Relaxed surfaces of La5Nb2Fe2Si2N7 (I4/mmm)

Miller indices refer to the conventional cell with roughly a = 4.0 Å, c = 35.0 Å. A slab's termination, or an adsorbate's site, needn't be the most stable one. Unless it was free, the lattice is the bulk crystal's, which may come from another functional.

A (001) slab (8 Fe, 20 La, 28 N, 8 Nb and 8 Si atoms), relaxed in r2SCAN with the first 32 atoms held:
72
Lattice="5.7272 0 0 0 11.3414 0 0 0 31.5301" pbc="T T F"
Si 0 0 13.241
Si 0 5.671 13.241
Si 2.864 2.835 13.334
Si 2.864 8.506 13.334
Fe 1.432 1.354 14.559
Fe 4.295 1.354 14.559
Fe 1.432 4.317 14.559
Fe 4.295 4.317 14.559
Fe 1.432 7.025 14.559
Fe 4.295 7.025 14.559
Fe 1.432 9.988 14.559
Fe 4.295 9.988 14.559
Si 0 2.835 15.784
Si 0 8.506 15.784
Si 2.864 0 15.876
Si 2.864 5.671 15.876
La 0 0 17.431
La 2.864 2.835 17.412
La 0 5.671 17.431
La 2.864 8.506 17.412
N 1.431 1.419 19.024
N 4.296 1.419 19.024
N 1.431 4.252 19.024
N 4.296 4.252 19.024
N 1.431 7.09 19.024
N 4.296 7.09 19.024
N 1.431 9.922 19.024
N 4.296 9.922 19.024
Nb 2.864 0 19.343
Nb 2.864 5.671 19.343
Nb 0 2.835 19.352
Nb 0 8.506 19.352
N 0 0 7.817
N 2.864 2.835 7.809
N 0 5.671 7.817
N 2.864 8.506 7.809
La 2.864 0 8.174
La 0 2.835 8.176
La 2.864 5.671 8.174
La 0 8.506 8.176
Nb 0 0 9.719
Nb 2.864 2.835 9.71
Nb 0 5.671 9.719
Nb 2.864 8.506 9.71
N 1.433 1.419 10.039
N 4.294 1.419 10.039
N 1.433 4.252 10.039
N 4.294 4.252 10.039
N 1.433 7.089 10.039
N 4.294 7.089 10.039
N 1.433 9.923 10.039
N 4.294 9.923 10.039
La 2.864 0 11.741
La 2.864 5.671 11.741
La 0 2.835 11.752
La 0 8.506 11.752
La 0 0 21.101
La 2.864 2.835 21.097
La 0 5.671 21.101
La 2.864 8.506 21.097
N 2.864 0 21.326
N 0 2.835 21.331
N 2.864 5.671 21.326
N 0 8.506 21.331
N 0 0 23.423
N 2.864 2.835 23.422
N 0 5.671 23.423
N 2.864 8.506 23.422
La 2.864 0 23.618
La 0 2.835 23.622
La 2.864 5.671 23.618
La 0 8.506 23.622
